Relaxed structures: Fm-3m Ag(100) on Ia-3 Y2O3(110)

19 cells of Ag(100) on 2 of Y2O3(110), with [01-2] along [1-1-1]; the film is strained by +1.0% and −0.9% in the plane and −0.1% along its normal. The learned potential PET-MAD placed the film on the substrate, for up to three pairs of terminations. DFT then relaxed up to 6 Å on each side of the interface, with the rest of the substrate held and the rest of the film rigid, and the same atoms of each slab alone.

The interface (Ag114O120Y80), relaxed in r2SCAN+rVV10:
314
Lattice="9.167 0 0 3.0557 17.2855 0 0 0 43.2" pbc="T T F"
O 0.858 4.26 6.75
O 6.97 12.902 6.75
O 3.828 2.338 6.813
O 9.94 10.981 6.813
Y 4.315 0.217 6.939
Y 10.426 8.86 6.939
O 6.652 5.924 6.969
O 2.449 6.985 7.011
O 3.596 14.566 6.969
O 8.56 15.627 7.011
Y 1.542 2.227 7.118
Y 4.61 6.529 7.145
Y 7.653 10.87 7.118
Y 10.722 15.171 7.145
O 8.508 1.963 7.321
Y 7.928 4.171 7.292
O 5.452 10.606 7.321
Y 4.872 12.814 7.292
O 2.268 0.02 7.357
O 8.379 8.663 7.357
Y 1.724 5.346 8.459
Y 7.836 13.989 8.459
O 4.039 5.229 8.736
O 5.252 7.834 8.694
O 10.151 13.872 8.736
O 11.364 16.477 8.694
O 5.252 0.819 8.758
Y 4.409 2.998 8.849
Y 7.452 7.266 8.769
O 2.197 9.462 8.758
Y 10.521 11.641 8.849
Y 4.396 15.909 8.769
O 2.087 3.108 9.036
O 6.603 3.384 8.991
O 8.701 5.402 8.992
O 8.198 11.751 9.036
O 3.547 12.027 8.991
O 5.646 14.044 8.992
Y 7.477 1.26 9.097
Y 4.421 9.903 9.097
O 8.435 8.544 10.406
O 5.38 17.187 10.406
O 2.057 6.441 10.481
Y 4.379 6.633 10.526
O 8.169 15.084 10.481
Y 10.491 15.276 10.526
O 8.705 2.312 10.672
Y 7.652 4.332 10.745
O 5.65 10.955 10.672
Y 4.597 12.975 10.745
Y 4.58 0.002 10.759
O 6.586 6.342 10.807
Y 10.691 8.645 10.759
O 3.531 14.985 10.807
Y 1.736 2.026 10.976
O 4.054 2.213 10.977
Y 7.847 10.668 10.976
O 10.165 10.855 10.977
O 6.852 0.077 11.069
O 3.796 8.72 11.069
O 6.584 3.242 12.445
Y 7.838 7.422 12.366
O 3.529 11.884 12.445
Y 4.782 16.065 12.366
O 8.694 5.26 12.527
O 4.05 5.587 12.454
O 5.638 13.903 12.527
O 10.161 14.229 12.454
Y 7.838 1.361 12.609
Y 1.726 5.683 12.609
Y 4.782 10.004 12.609
Y 7.838 14.325 12.609
O 2.061 3.468 12.692
O 8.173 12.111 12.692
O 0.862 0.806 12.773
O 10.028 7.841 12.764
O 6.973 9.449 12.773
O 6.973 16.484 12.764
Y 4.385 3.381 12.852
Y 10.496 12.024 12.852
Y 7.441 4.462 14.237
O 6.838 6.713 14.242
O 3.917 8.638 14.161
Y 4.385 13.105 14.237
O 3.783 15.356 14.242
O 10.028 17.281 14.161
O 3.783 1.839 14.399
O 9.894 10.482 14.399
Y 1.528 2.161 14.48
Y 4.583 6.482 14.48
Y 7.639 10.803 14.48
Y 10.695 15.125 14.48
O 8.44 2.482 14.562
O 5.385 11.125 14.562
O 2.329 6.251 14.718
Y 1.726 8.502 14.723
O 8.44 14.893 14.718
Y 7.838 17.145 14.723
O 5.25 4.326 14.8
O 11.361 12.969 14.8
Y 7.838 0.94 16.108
Y 4.782 9.583 16.108
O 2.194 3.515 16.188
O 8.306 5.123 16.196
O 8.306 12.158 16.188
O 5.25 13.766 16.196
O 0.994 0.853 16.269
O 7.106 9.496 16.269
Y 4.385 2.96 16.352
Y 7.441 7.282 16.352
O 9.64 7.704 16.434
Y 10.496 11.603 16.352
Y 4.385 15.924 16.352
O 6.584 16.347 16.434
O 5.638 1.08 16.515
O 5.117 7.377 16.507
O 2.583 9.722 16.515
O 11.228 16.02 16.507
Y 1.329 5.542 16.595
Y 7.441 14.185 16.595
O 5.385 4.231 17.904
O 2.329 12.874 17.904
O 8.173 2.119 17.985
Y 1.329 2.301 17.98
O 5.117 10.761 17.985
Y 7.441 10.944 17.98
O 2.583 6.624 18.141
O 8.694 15.267 18.141
Y 4.583 0 18.223
Y 7.639 4.321 18.223
Y 1.528 8.643 18.223
Y 4.583 12.964 18.223
O 3.529 2.018 18.304
O 9.64 10.661 18.304
O 9.894 4.412 18.542
Y 4.782 6.342 18.466
O 7.106 6.524 18.461
O 6.838 13.055 18.542
Y 10.894 14.984 18.466
O 4.05 15.167 18.461
Y 4.792 3.11 19.841
Y 10.905 11.75 19.845
O 0.998 1.24 19.933
O 9.623 7.551 19.927
O 7.109 9.901 19.942
O 6.575 16.197 19.922
O 5.644 0.936 20.011
O 2.582 9.571 20.024
Y 7.834 1.366 20.072
Y 1.741 5.677 20.078
Y 4.778 10.005 20.076
Y 7.851 14.316 20.083
O 5.113 7.787 20.174
O 11.229 16.436 20.16
O 6.982 3.554 20.266
O 3.918 5.127 20.254
Y 7.415 7.708 20.308
O 3.932 12.176 20.262
O 10.032 13.77 20.257
Y 4.368 16.334 20.308
Y 4.386 0.108 21.712
O 3.751 2.355 21.665
O 0.902 4.284 21.657
Y 10.476 8.745 21.722
O 9.863 11.001 21.672
O 7.005 12.944 21.671
O 6.825 6.19 21.905
O 3.78 14.802 21.894
Y 1.515 2.12 21.978
Y 4.549 6.473 22.038
O 2.319 6.788 22.024
Y 7.623 10.795 22
Y 10.666 15.146 22.027
O 8.427 15.438 22.023
O 8.432 1.977 22.159
O 5.381 10.558 22.182
Y 7.845 4.223 22.269
O 8.286 8.643 22.317
Y 4.78 12.826 22.279
O 5.259 17.258 22.317
Y 1.752 5.171 23.499
Y 7.858 13.858 23.532
O 11.45 16.604 23.537
O 5.284 0.837 23.613
O 3.971 5.062 23.624
Y 4.367 2.931 23.696
Y 7.408 7.302 23.717
O 5.266 7.874 23.666
O 2.142 9.425 23.669
Y 10.481 11.621 23.687
O 10.104 13.787 23.664
Y 4.353 15.911 23.707
O 6.577 3.342 23.83
O 3.488 11.912 23.77
Y 7.354 1.21 23.867
O 8.805 5.632 23.909
Y 4.23 9.808 23.874
O 2.099 2.952 23.965
O 8.228 11.692 23.971
O 5.704 14.182 23.957
Ag 1.739 8.501 26.051
Ag 10.021 14.729 26.053
Ag 5.195 1.017 26.24
Ag 2.447 2.054 26.151
Ag 6.289 3.891 26.157
Ag 3.523 4.903 26.179
Ag 4.552 7.554 26.17
Ag 6.213 12.996 26.237
Ag 8.944 2.921 26.314
Ag 9.804 5.768 26.285
Ag 8.918 11.988 26.29
Ag 3.581 13.947 26.333
Ag 7.276 15.667 26.314
Ag 8.112 9.25 26.357
Ag 2.747 11.216 26.424
Ag 8.07 0.133 26.495
Ag 5.484 10.267 26.532
Ag 7.157 6.586 26.59
Ag 4.625 16.653 26.575
Ag 4.345 2.977 28.157
Ag 1.668 3.938 28.235
Ag 2.599 6.644 28.174
Ag 3.43 0.307 28.349
Ag 7.028 2.039 28.267
Ag 5.277 5.633 28.32
Ag 3.531 9.28 28.297
Ag 9.992 10.244 28.273
Ag 10.862 12.983 28.278
Ag 8.194 13.871 28.267
Ag 9.175 16.531 28.282
Ag 0.68 1.25 28.405
Ag 8.071 4.704 28.371
Ag 9.097 7.54 28.364
Ag 6.276 8.41 28.448
Ag 7.261 11.191 28.413
Ag 4.51 12.115 28.406
Ag 5.497 14.764 28.402
Ag 11.893 15.613 28.412
Ag 7.958 0.235 30.358
Ag 5.249 1.15 30.363
Ag 2.536 2.102 30.375
Ag 8.937 2.976 30.411
Ag 6.177 3.848 30.369
Ag 3.466 4.785 30.353
Ag 9.935 5.69 30.366
Ag 7.183 6.568 30.388
Ag 4.412 7.48 30.374
Ag 1.723 8.421 30.378
Ag 8.157 9.336 30.396
Ag 5.378 10.241 30.401
Ag 2.651 11.145 30.363
Ag 9.113 12.065 30.391
Ag 6.383 12.983 30.427
Ag 3.609 13.867 30.429
Ag 10.035 14.78 30.394
Ag 7.339 15.716 30.377
Ag 4.6 16.632 30.382
Ag 3.39 0.234 32.437
Ag 0.656 1.144 32.437
Ag 7.089 2.054 32.437
Ag 4.355 2.963 32.437
Ag 1.621 3.873 32.437
Ag 8.054 4.783 32.437
Ag 5.32 5.693 32.437
Ag 2.586 6.603 32.437
Ag 9.019 7.512 32.437
Ag 6.285 8.422 32.437
Ag 3.551 9.332 32.437
Ag 9.984 10.242 32.437
Ag 7.25 11.151 32.437
Ag 4.516 12.061 32.437
Ag 10.949 12.971 32.437
Ag 8.215 13.881 32.437
Ag 5.481 14.79 32.437
Ag 11.914 15.7 32.437
Ag 9.18 16.61 32.437
Ag 7.97 0.233 34.483
Ag 5.236 1.143 34.483
Ag 2.502 2.053 34.483
Ag 8.935 2.962 34.483
Ag 6.201 3.872 34.483
Ag 3.467 4.782 34.483
Ag 9.9 5.692 34.483
Ag 7.166 6.601 34.483
Ag 4.432 7.511 34.483
Ag 1.698 8.421 34.483
Ag 8.131 9.331 34.483
Ag 5.397 10.24 34.483
Ag 2.663 11.15 34.483
Ag 9.096 12.06 34.483
Ag 6.362 12.97 34.483
Ag 3.628 13.88 34.483
Ag 10.061 14.789 34.483
Ag 7.327 15.699 34.483
Ag 4.593 16.609 34.483
Ag 3.386 0.234 36.49
Ag 0.652 1.144 36.49
Ag 7.085 2.054 36.49
Ag 4.351 2.964 36.49
Ag 1.617 3.873 36.49
Ag 8.05 4.783 36.49
Ag 5.316 5.693 36.49
Ag 2.582 6.603 36.49
Ag 9.015 7.513 36.49
Ag 6.281 8.422 36.49
Ag 3.547 9.332 36.49
Ag 9.98 10.242 36.49
Ag 7.246 11.152 36.49
Ag 4.512 12.061 36.49
Ag 10.945 12.971 36.49
Ag 8.211 13.881 36.49
Ag 5.477 14.791 36.49
Ag 11.91 15.7 36.49
Ag 9.176 16.61 36.49

The strained slab of Fm-3m Ag(100) alone (Ag114), relaxed in r2SCAN+rVV10:
114
Lattice="9.167 0 0 3.0557 17.2855 0 0 0 24" pbc="T T F"
Ag 7.976 0.234 6.93
Ag 5.242 1.143 6.93
Ag 2.508 2.053 6.93
Ag 8.941 2.963 6.93
Ag 6.207 3.873 6.93
Ag 3.473 4.783 6.93
Ag 9.906 5.692 6.93
Ag 7.172 6.602 6.93
Ag 4.438 7.512 6.93
Ag 1.704 8.422 6.93
Ag 8.137 9.331 6.93
Ag 5.403 10.241 6.93
Ag 2.669 11.151 6.93
Ag 9.102 12.061 6.93
Ag 6.368 12.97 6.93
Ag 3.634 13.88 6.93
Ag 10.066 14.79 6.93
Ag 7.332 15.7 6.93
Ag 4.598 16.61 6.93
Ag 3.393 0.233 8.937
Ag 0.658 1.142 8.937
Ag 7.091 2.052 8.937
Ag 4.357 2.962 8.937
Ag 1.623 3.872 8.937
Ag 8.056 4.781 8.937
Ag 5.322 5.691 8.937
Ag 2.588 6.601 8.937
Ag 9.021 7.511 8.937
Ag 6.287 8.42 8.937
Ag 3.553 9.33 8.937
Ag 9.986 10.24 8.937
Ag 7.252 11.15 8.937
Ag 4.518 12.059 8.937
Ag 10.951 12.969 8.937
Ag 8.217 13.879 8.937
Ag 5.483 14.789 8.937
Ag 11.916 15.699 8.937
Ag 9.182 16.608 8.937
Ag 7.977 0.232 10.983
Ag 5.243 1.142 10.983
Ag 2.509 2.051 10.983
Ag 8.942 2.961 10.983
Ag 6.208 3.871 10.983
Ag 3.474 4.781 10.983
Ag 9.907 5.69 10.983
Ag 7.173 6.6 10.983
Ag 4.439 7.51 10.983
Ag 1.705 8.42 10.983
Ag 8.138 9.329 10.983
Ag 5.404 10.239 10.983
Ag 2.67 11.149 10.983
Ag 9.103 12.059 10.983
Ag 6.369 12.969 10.983
Ag 3.635 13.878 10.983
Ag 10.068 14.788 10.983
Ag 7.334 15.698 10.983
Ag 4.6 16.608 10.983
Ag 3.395 0.232 13.017
Ag 0.661 1.141 13.017
Ag 7.094 2.051 13.017
Ag 4.36 2.961 13.017
Ag 1.626 3.871 13.017
Ag 8.059 4.78 13.017
Ag 5.325 5.69 13.017
Ag 2.591 6.6 13.017
Ag 9.024 7.51 13.017
Ag 6.29 8.419 13.017
Ag 3.556 9.329 13.017
Ag 9.989 10.239 13.017
Ag 7.255 11.149 13.017
Ag 4.521 12.059 13.017
Ag 10.954 12.968 13.017
Ag 8.22 13.878 13.017
Ag 5.486 14.788 13.017
Ag 11.919 15.698 13.017
Ag 9.185 16.607 13.017
Ag 7.975 0.23 15.063
Ag 5.241 1.14 15.063
Ag 2.507 2.05 15.063
Ag 8.94 2.96 15.063
Ag 6.206 3.869 15.063
Ag 3.472 4.779 15.063
Ag 9.905 5.689 15.063
Ag 7.171 6.599 15.063
Ag 4.437 7.508 15.063
Ag 1.703 8.418 15.063
Ag 8.136 9.328 15.063
Ag 5.402 10.238 15.063
Ag 2.668 11.148 15.063
Ag 9.101 12.057 15.063
Ag 6.367 12.967 15.063
Ag 3.633 13.877 15.063
Ag 10.066 14.787 15.063
Ag 7.332 15.696 15.063
Ag 4.598 16.606 15.063
Ag 3.391 0.232 17.07
Ag 0.657 1.141 17.07
Ag 7.09 2.051 17.07
Ag 4.356 2.961 17.07
Ag 1.622 3.871 17.07
Ag 8.055 4.781 17.07
Ag 5.321 5.69 17.07
Ag 2.587 6.6 17.07
Ag 9.02 7.51 17.07
Ag 6.286 8.42 17.07
Ag 3.552 9.329 17.07
Ag 9.985 10.239 17.07
Ag 7.251 11.149 17.07
Ag 4.517 12.059 17.07
Ag 10.95 12.969 17.07
Ag 8.216 13.878 17.07
Ag 5.482 14.788 17.07
Ag 11.915 15.698 17.07
Ag 9.181 16.608 17.07

The interface (Ag114O120Y80), relaxed in r2SCAN+rVV10:
314
Lattice="9.167 0 0 3.0557 17.2855 0 0 0 43.2" pbc="T T F"
O 5.155 0.825 6.764
Y 1.737 5.123 6.811
O 5.423 8.007 6.777
O 2.099 9.467 6.764
Y 7.848 13.765 6.811
O 11.534 16.65 6.777
O 3.927 5.138 6.851
O 10.038 13.781 6.851
Y 4.38 2.929 7.012
O 8.736 5.522 6.974
Y 7.414 7.263 7.026
Y 10.492 11.571 7.012
O 5.68 14.165 6.974
Y 4.358 15.906 7.026
O 2.05 3.072 7.098
O 8.161 11.714 7.098
Y 7.308 1.183 7.185
O 6.492 3.271 7.16
Y 4.252 9.826 7.185
O 3.436 11.913 7.16
Y 4.395 6.605 8.39
O 8.41 8.548 8.39
Y 10.506 15.248 8.39
O 5.354 17.19 8.39
O 2.039 6.404 8.521
O 8.15 15.047 8.521
Y 7.67 4.283 8.641
Y 4.615 12.926 8.641
O 8.678 2.272 8.675
Y 10.669 8.625 8.707
O 5.622 10.914 8.675
Y 7.613 17.268 8.707
O 6.604 6.33 8.796
O 3.549 14.972 8.796
O 6.793 0.095 9.043
Y 1.686 2.013 8.993
O 4.019 2.173 9.036
O 3.738 8.737 9.043
Y 7.798 10.656 8.993
O 10.13 10.816 9.036
O 4.067 5.609 10.433
Y 7.839 7.403 10.406
O 10.178 14.252 10.433
Y 4.783 16.046 10.406
O 6.594 3.25 10.454
O 8.694 5.261 10.538
O 3.539 11.893 10.454
O 5.639 13.904 10.538
Y 7.82 1.367 10.617
Y 1.728 5.679 10.637
Y 4.764 10.01 10.617
Y 7.839 14.322 10.637
O 2.052 3.471 10.703
O 8.163 12.114 10.703
O 0.85 0.788 10.792
O 10.002 7.836 10.779
O 6.962 9.431 10.792
O 6.947 16.478 10.779
Y 4.398 3.395 10.858
Y 10.509 12.037 10.858
Y 7.441 4.462 12.243
O 6.838 6.713 12.248
O 3.917 8.638 12.167
Y 4.385 13.105 12.243
O 3.783 15.356 12.248
O 10.028 17.281 12.167
O 3.783 1.839 12.405
O 9.894 10.482 12.405
Y 1.528 2.161 12.486
Y 4.583 6.482 12.486
Y 7.639 10.803 12.486
Y 10.695 15.125 12.486
O 8.44 2.482 12.567
O 5.385 11.125 12.567
O 2.329 6.251 12.724
Y 1.726 8.502 12.729
O 8.44 14.893 12.724
Y 7.838 17.145 12.729
O 5.25 4.326 12.805
O 11.361 12.969 12.805
Y 7.838 0.94 14.114
Y 4.782 9.583 14.114
O 2.194 3.515 14.194
O 8.306 5.123 14.202
O 8.306 12.158 14.194
O 5.25 13.766 14.202
O 0.994 0.853 14.275
O 7.106 9.496 14.275
Y 4.385 2.96 14.357
Y 7.441 7.282 14.357
O 9.64 7.704 14.44
Y 10.496 11.603 14.357
Y 4.385 15.924 14.357
O 6.584 16.347 14.44
O 5.638 1.08 14.521
O 5.117 7.377 14.513
O 2.583 9.722 14.521
O 11.228 16.02 14.513
Y 1.329 5.542 14.601
Y 7.441 14.185 14.601
O 5.385 4.231 15.909
O 2.329 12.874 15.909
O 8.173 2.119 15.991
Y 1.329 2.301 15.985
O 5.117 10.761 15.991
Y 7.441 10.944 15.985
O 2.583 6.624 16.147
O 8.694 15.267 16.147
Y 4.583 0 16.229
Y 7.639 4.321 16.229
Y 1.528 8.643 16.229
Y 4.583 12.964 16.229
O 3.529 2.018 16.31
O 9.64 10.661 16.31
O 9.894 4.412 16.548
Y 4.782 6.342 16.472
O 7.106 6.524 16.466
O 6.838 13.055 16.548
Y 10.894 14.984 16.472
O 4.05 15.167 16.466
O 0.994 1.265 17.944
Y 4.782 3.101 17.857
O 9.64 7.563 17.936
O 7.106 9.908 17.944
Y 10.893 11.743 17.857
O 6.584 16.206 17.936
O 5.638 0.939 18.017
O 2.583 9.582 18.017
Y 7.838 1.361 18.1
Y 1.726 5.683 18.1
Y 4.782 10.004 18.1
Y 7.838 14.325 18.1
O 5.117 7.79 18.182
O 11.228 16.432 18.182
O 6.973 3.52 18.255
O 3.917 5.128 18.264
Y 7.441 7.703 18.343
O 3.917 12.163 18.255
O 10.028 13.77 18.264
Y 4.385 16.346 18.343
O 0.847 4.32 19.645
O 6.96 12.961 19.646
Y 4.38 0.146 19.721
O 3.787 2.39 19.727
Y 10.494 8.787 19.726
O 9.905 11.036 19.736
O 6.836 6.169 19.905
O 3.784 14.802 19.906
Y 1.529 2.155 19.953
Y 4.587 6.491 19.96
O 2.331 6.812 20.041
Y 7.645 10.796 19.957
Y 10.701 15.135 19.955
O 8.444 15.457 20.035
O 8.437 1.932 20.212
Y 7.846 4.188 20.185
O 5.388 10.56 20.231
Y 4.794 12.817 20.189
O 8.296 8.639 20.281
O 5.237 17.277 20.299
Y 1.748 5.281 21.599
Y 7.865 13.934 21.597
O 5.277 0.831 21.664
O 4.054 5.179 21.721
O 5.229 7.823 21.724
O 2.226 9.467 21.68
O 10.168 13.828 21.711
O 11.354 16.485 21.715
Y 4.409 2.982 21.846
Y 10.534 11.636 21.848
O 2.108 3.067 21.95
Y 7.422 7.303 21.91
Y 4.366 15.917 21.916
O 6.615 3.416 21.959
O 8.69 5.426 22.009
O 8.209 11.72 21.965
O 3.58 12.025 21.96
O 5.641 14.041 22.02
Y 7.493 1.259 22.172
Y 4.435 9.866 22.199
O 8.46 8.69 23.242
O 5.371 17.27 23.307
O 2.082 6.496 23.375
Y 4.343 6.64 23.421
O 8.215 15.17 23.352
Y 10.454 15.325 23.397
O 8.805 2.442 23.519
Y 7.694 4.365 23.583
Y 1.533 8.614 23.587
O 5.722 11.017 23.635
Y 4.64 12.976 23.591
Y 7.646 17.272 23.579
Y 1.777 1.979 23.777
O 6.47 6.177 23.789
Y 7.919 10.651 23.801
O 3.365 14.724 23.753
O 4.024 2.192 23.901
O 10.174 10.886 23.922
O 6.791 0.104 23.988
O 3.73 8.689 24.011
Ag 10.942 11.657 26.007
Ag 7.113 0.796 26.114
Ag 6.43 7.134 26.093
Ag 4.655 10.837 26.12
Ag 2.839 14.443 26.135
Ag 4.308 1.819 26.206
Ag 2.639 5.337 26.215
Ag 3.601 8.136 26.229
Ag 5.384 4.454 26.252
Ag 9.116 6.209 26.304
Ag 9.114 15.287 26.284
Ag 3.768 17.216 26.316
Ag 8.12 3.499 26.443
Ag 8.211 12.595 26.375
Ag 5.592 13.565 26.446
Ag 6.423 16.265 26.378
Ag 9.924 8.958 26.505
Ag 1.606 2.693 26.607
Ag 7.275 9.854 26.581
Ag 4.487 6.289 28.217
Ag 2.733 9.946 28.243
Ag 3.619 12.579 28.175
Ag 10.162 13.522 28.21
Ag 11.02 16.234 28.214
Ag 8.333 17.218 28.24
Ag 6.212 2.571 28.261
Ag 7.168 5.344 28.316
Ag 1.804 7.174 28.318
Ag 5.38 8.94 28.311
Ag 4.567 15.354 28.345
Ag 2.567 0.797 28.362
Ag 8.897 1.614 28.368
Ag 3.555 3.588 28.353
Ag 9.931 4.522 28.43
Ag 8.13 7.971 28.388
Ag 9.175 10.859 28.387
Ag 6.362 11.713 28.406
Ag 7.388 14.472 28.397
Ag 2.76 14.432 30.347
Ag 7.094 0.771 30.374
Ag 4.395 1.715 30.375
Ag 1.643 2.615 30.363
Ag 8.062 3.509 30.366
Ag 5.362 4.44 30.367
Ag 2.647 5.366 30.389
Ag 9.052 6.268 30.416
Ag 6.284 7.151 30.386
Ag 3.581 8.089 30.374
Ag 10.031 8.993 30.358
Ag 7.277 9.877 30.375
Ag 4.529 10.805 30.37
Ag 10.999 11.728 30.365
Ag 8.263 12.643 30.383
Ag 5.476 13.54 30.367
Ag 9.232 15.36 30.353
Ag 6.484 16.27 30.384
Ag 3.729 17.154 30.387
Ag 2.534 0.798 32.426
Ag 8.967 1.708 32.426
Ag 6.233 2.617 32.426
Ag 3.499 3.527 32.426
Ag 9.932 4.437 32.426
Ag 7.198 5.346 32.426
Ag 4.464 6.256 32.426
Ag 1.73 7.166 32.426
Ag 8.163 8.076 32.426
Ag 5.429 8.986 32.426
Ag 2.695 9.895 32.426
Ag 9.128 10.805 32.426
Ag 6.394 11.715 32.426
Ag 3.66 12.625 32.426
Ag 10.093 13.534 32.426
Ag 7.359 14.444 32.426
Ag 4.625 15.354 32.426
Ag 11.058 16.264 32.426
Ag 8.324 17.173 32.426
Ag 7.114 0.796 34.472
Ag 4.38 1.706 34.472
Ag 1.646 2.616 34.472
Ag 8.079 3.526 34.472
Ag 5.345 4.436 34.472
Ag 2.611 5.345 34.472
Ag 9.044 6.255 34.472
Ag 6.31 7.165 34.472
Ag 3.576 8.075 34.472
Ag 10.009 8.984 34.472
Ag 7.275 9.894 34.472
Ag 4.541 10.804 34.472
Ag 10.974 11.714 34.472
Ag 8.24 12.623 34.472
Ag 5.505 13.533 34.472
Ag 2.772 14.443 34.472
Ag 9.204 15.353 34.472
Ag 6.471 16.262 34.472
Ag 3.737 17.172 34.472
Ag 2.53 0.798 36.478
Ag 8.963 1.708 36.478
Ag 6.229 2.618 36.478
Ag 3.495 3.527 36.478
Ag 9.928 4.437 36.478
Ag 7.194 5.347 36.478
Ag 4.46 6.256 36.478
Ag 1.726 7.166 36.478
Ag 8.159 8.076 36.478
Ag 5.425 8.986 36.478
Ag 2.691 9.896 36.478
Ag 9.124 10.805 36.478
Ag 6.39 11.715 36.478
Ag 3.656 12.625 36.478
Ag 10.089 13.535 36.478
Ag 7.355 14.444 36.478
Ag 4.621 15.354 36.478
Ag 11.054 16.264 36.478
Ag 8.32 17.174 36.478
